Relaxed structures: P-3m1 MgAl2C2(0001) on Pnna SnWO4(010)

6 cells of MgAl2C2(0001) on 2 of SnWO4(010), with [1-100] along [100]; the film is strained by −1.4% and −4.6% in the plane and +1.4% along its normal. The learned potential PET-MAD placed the film on the substrate, for up to three pairs of terminations. DFT then relaxed up to 6 Å on each side of the interface, with the rest of the substrate held and the rest of the film rigid, and the same atoms of each slab alone.

The interface (48 Al, 48 C, 24 Mg, 64 O, 16 Sn and 16 W atoms), relaxed in r2SCAN+rVV10:
216
Lattice="0 5.5638 0 -9.9595 0 0 0 0 60.48" pbc="T T F"
Sn -6.196 3.904 6.799
Sn -1.216 3.904 6.799
O -5.584 2.086 7.648
O -0.604 2.086 7.648
O -9.495 4.723 7.696
O -4.515 4.723 7.696
O -7.212 3.66 8.736
O -2.232 3.66 8.736
O -7.641 0.748 8.78
O -2.661 0.748 8.78
W -6.26 1.724 9.312
W -1.28 1.724 9.312
W -8.725 4.558 9.355
W -3.746 4.558 9.355
O -5.145 0.427 9.89
O -0.165 0.427 9.89
O -9.7 3.183 9.922
O -4.72 3.183 9.922
O -6.981 2.248 10.983
O -2.001 2.248 10.983
O -7.972 5.019 11.046
O -2.992 5.019 11.046
Sn -8.573 1.391 12.214
Sn -3.593 1.391 12.214
Sn -6.366 4.173 12.214
Sn -1.387 4.173 12.214
O -6.977 0.553 13.43
O -1.998 0.553 13.43
O -7.962 3.335 13.43
O -2.982 3.335 13.43
O -9.958 2.081 14.573
O -4.978 2.081 14.573
O -4.981 4.863 14.573
O -0.001 4.863 14.573
W -6.225 0.894 15.13
W -1.245 0.894 15.13
W -8.714 3.675 15.13
W -3.735 3.675 15.13
O -7.471 2.081 15.688
O -2.491 2.081 15.688
O -7.468 4.863 15.688
O -2.489 4.863 15.688
O -5.472 0.553 16.831
O -0.492 0.553 16.831
O -9.467 3.335 16.831
O -4.487 3.335 16.831
Sn -8.856 1.391 18.047
Sn -3.877 1.391 18.047
Sn -6.083 4.173 18.047
Sn -1.103 4.173 18.047
O -5.472 2.229 19.264
O -0.492 2.229 19.264
O -9.467 5.011 19.264
O -4.487 5.011 19.264
O -7.471 0.701 20.406
O -2.491 0.701 20.406
O -7.468 3.483 20.406
O -2.489 3.483 20.406
W -6.225 1.888 20.964
W -1.245 1.888 20.964
W -8.714 4.67 20.964
W -3.735 4.67 20.964
O -9.958 0.701 21.521
O -4.978 0.701 21.521
O -4.981 3.483 21.521
O -0.001 3.483 21.521
O -6.977 2.229 22.664
O -1.998 2.229 22.664
O -7.962 5.011 22.664
O -2.982 5.011 22.664
Sn -8.573 1.391 23.881
Sn -3.593 1.391 23.881
Sn -6.366 4.173 23.881
Sn -1.387 4.173 23.881
O -1.975 0.546 25.02
O -6.972 0.561 25.091
O -7.937 3.333 25.146
O -2.993 3.341 25.121
O -5.243 2.394 26.235
O -0.246 2.399 26.179
O -9.794 5.152 26.208
O -4.847 5.135 26.281
W -1.215 1 26.698
W -6.208 0.999 26.774
W -8.674 3.842 26.8
W -3.696 3.822 26.805
O -2.749 1.92 27.282
O -2.34 4.85 27.311
O -7.732 1.944 27.375
O -7.341 4.861 27.387
O -0.546 0.843 28.409
O -5.475 0.871 28.478
O -4.291 3.447 28.516
O -9.389 3.481 28.463
Sn -3.681 1.581 29.217
Sn -8.812 1.651 29.239
Al -2.669 1.266 32.019
Al -1.003 4.061 32.048
Al -6.001 1.242 32.097
Al -9.28 1.252 32.081
Al -7.645 4.064 32.086
Al -4.329 4.063 32.053
C -1.005 0.368 32.529
C -9.306 3.143 32.531
C -5.985 3.132 32.484
C -2.667 3.148 32.514
C -7.639 0.346 32.65
C -4.328 0.36 32.575
Mg -7.651 2.156 34.125
Mg -4.309 2.164 34.092
Mg -1.014 2.169 34.083
Mg -9.301 4.949 34.113
Mg -5.988 4.953 34.119
Mg -2.67 4.959 34.087
C -9.306 1.184 35.682
C -5.986 1.184 35.688
C -2.666 1.187 35.67
C -7.645 3.961 35.681
C -4.327 3.966 35.669
C -1.006 3.968 35.667
Al -1.008 0.283 36.149
Al -2.665 3.066 36.147
Al -7.646 0.278 36.157
Al -4.324 0.282 36.151
Al -9.309 3.061 36.154
Al -5.983 3.06 36.157
Al -9.306 1.179 37.919
Al -5.986 1.179 37.919
Al -2.666 1.179 37.919
Al -7.646 3.961 37.919
Al -4.326 3.961 37.919
Al -1.006 3.961 37.919
C -7.646 0.275 38.403
C -4.326 0.275 38.403
C -1.006 0.275 38.403
C -9.306 3.057 38.403
C -5.986 3.057 38.403
C -2.666 3.057 38.403
Mg -7.645 2.113 39.961
Mg -4.325 2.113 39.961
Mg -1.006 2.113 39.961
Mg -9.305 4.894 39.961
Mg -5.985 4.894 39.961
Mg -2.666 4.894 39.961
C -9.306 1.168 41.52
C -5.986 1.168 41.52
C -2.667 1.168 41.52
C -7.646 3.95 41.52
C -4.326 3.95 41.52
C -1.006 3.95 41.52
Al -7.646 0.264 42.003
Al -4.326 0.264 42.003
Al -1.006 0.264 42.003
Al -9.306 3.045 42.003
Al -5.986 3.045 42.003
Al -2.666 3.045 42.003
Al -9.306 1.179 43.76
Al -5.986 1.179 43.76
Al -2.666 1.179 43.76
Al -7.646 3.961 43.76
Al -4.326 3.961 43.76
Al -1.006 3.961 43.76
C -7.646 0.275 44.243
C -4.326 0.275 44.243
C -1.006 0.275 44.243
C -9.306 3.057 44.243
C -5.986 3.057 44.243
C -2.666 3.057 44.243
Mg -7.645 2.113 45.801
Mg -4.325 2.113 45.801
Mg -1.006 2.113 45.801
Mg -9.305 4.894 45.801
Mg -5.985 4.894 45.801
Mg -2.666 4.894 45.801
C -9.306 1.168 47.361
C -5.986 1.168 47.361
C -2.667 1.168 47.361
C -7.646 3.95 47.361
C -4.326 3.95 47.361
C -1.006 3.95 47.361
Al -7.646 0.264 47.843
Al -4.326 0.264 47.843
Al -1.006 0.264 47.843
Al -9.306 3.045 47.843
Al -5.986 3.045 47.843
Al -2.666 3.045 47.843
Al -9.307 1.161 49.607
Al -5.987 1.161 49.607
Al -2.667 1.161 49.607
Al -7.647 3.943 49.607
Al -4.327 3.943 49.607
Al -1.007 3.943 49.607
C -7.647 0.257 50.082
C -4.327 0.257 50.082
C -1.007 0.257 50.082
C -9.307 3.039 50.082
C -5.987 3.039 50.082
C -2.667 3.039 50.082
Mg -7.646 2.055 51.65
Mg -4.326 2.055 51.65
Mg -1.006 2.055 51.65
Mg -9.306 4.837 51.65
Mg -5.986 4.837 51.65
Mg -2.666 4.837 51.65
C -9.308 1.077 53.221
C -5.988 1.077 53.221
C -2.668 1.077 53.221
C -7.648 3.859 53.221
C -4.328 3.859 53.221
C -1.008 3.859 53.221
Al -7.648 0.169 53.69
Al -4.329 0.169 53.69
Al -1.009 0.169 53.69
Al -9.308 2.951 53.69
Al -5.988 2.951 53.69
Al -2.669 2.951 53.69

The strained slab of P-3m1 MgAl2C2(0001) alone (48 Al, 48 C and 24 Mg atoms), relaxed in r2SCAN+rVV10:
120
Lattice="0 5.5638 0 -9.9595 0 0 0 0 35.84" pbc="T T F"
Al -9.309 1.287 7.121
Al -5.99 1.287 7.121
Al -2.67 1.287 7.121
Al -7.65 4.069 7.121
Al -4.33 4.069 7.121
Al -1.01 4.069 7.121
C -7.65 0.378 7.584
C -4.33 0.378 7.584
C -1.01 0.379 7.584
C -9.31 3.16 7.584
C -5.99 3.16 7.584
C -2.67 3.16 7.584
Mg -7.65 2.182 9.148
Mg -4.331 2.181 9.148
Mg -1.011 2.182 9.148
Mg -9.31 4.963 9.148
Mg -5.99 4.963 9.148
Mg -2.671 4.963 9.148
C -9.311 1.197 10.714
C -5.99 1.197 10.714
C -2.671 1.197 10.714
C -7.651 3.979 10.714
C -4.331 3.979 10.714
C -1.011 3.979 10.714
Al -7.651 0.294 11.193
Al -4.33 0.293 11.194
Al -1.011 0.293 11.194
Al -9.31 3.075 11.194
Al -5.991 3.075 11.194
Al -2.671 3.076 11.194
Al -9.31 1.191 12.96
Al -5.99 1.191 12.96
Al -2.671 1.191 12.96
Al -7.65 3.973 12.96
Al -4.33 3.973 12.96
Al -1.011 3.973 12.96
C -7.65 0.287 13.443
C -4.33 0.287 13.443
C -1.011 0.287 13.443
C -9.31 3.069 13.443
C -5.99 3.069 13.443
C -2.671 3.069 13.443
Mg -7.65 2.125 15.001
Mg -4.33 2.125 15.001
Mg -1.01 2.125 15.001
Mg -9.31 4.907 15.001
Mg -5.99 4.907 15.001
Mg -2.67 4.907 15.001
C -9.31 1.18 16.56
C -5.991 1.18 16.56
C -2.671 1.18 16.56
C -7.651 3.962 16.56
C -4.331 3.962 16.56
C -1.011 3.962 16.56
Al -7.65 0.276 17.043
Al -4.331 0.276 17.043
Al -1.011 0.276 17.043
Al -9.31 3.058 17.043
Al -5.99 3.058 17.043
Al -2.671 3.058 17.043
Al -9.31 1.191 18.8
Al -5.99 1.191 18.8
Al -2.671 1.191 18.8
Al -7.65 3.973 18.8
Al -4.33 3.973 18.8
Al -1.011 3.973 18.8
C -7.65 0.287 19.283
C -4.33 0.287 19.283
C -1.011 0.287 19.283
C -9.31 3.069 19.283
C -5.99 3.069 19.283
C -2.671 3.069 19.283
Mg -7.65 2.125 20.841
Mg -4.33 2.125 20.841
Mg -1.01 2.125 20.841
Mg -9.31 4.907 20.841
Mg -5.99 4.907 20.841
Mg -2.67 4.907 20.841
C -9.31 1.18 22.401
C -5.991 1.18 22.401
C -2.671 1.18 22.401
C -7.651 3.962 22.401
C -4.331 3.962 22.401
C -1.011 3.962 22.401
Al -7.65 0.276 22.883
Al -4.331 0.276 22.883
Al -1.011 0.276 22.883
Al -9.31 3.058 22.883
Al -5.99 3.058 22.883
Al -2.671 3.058 22.883
Al -9.311 1.173 24.648
Al -5.992 1.173 24.648
Al -2.672 1.173 24.648
Al -7.651 3.955 24.648
Al -4.332 3.955 24.648
Al -1.012 3.955 24.648
C -7.651 0.269 25.122
C -4.331 0.269 25.122
C -1.012 0.269 25.122
C -9.311 3.051 25.122
C -5.991 3.051 25.122
C -2.671 3.051 25.122
Mg -7.65 2.067 26.69
Mg -4.331 2.067 26.69
Mg -1.011 2.067 26.69
Mg -9.31 4.849 26.69
Mg -5.99 4.849 26.69
Mg -2.671 4.849 26.69
C -9.312 1.089 28.261
C -5.992 1.089 28.261
C -2.673 1.089 28.261
C -7.652 3.871 28.261
C -4.333 3.871 28.261
C -1.013 3.871 28.261
Al -7.653 0.182 28.73
Al -4.333 0.182 28.73
Al -1.013 0.182 28.73
Al -9.313 2.963 28.73
Al -5.993 2.963 28.73
Al -2.673 2.963 28.73
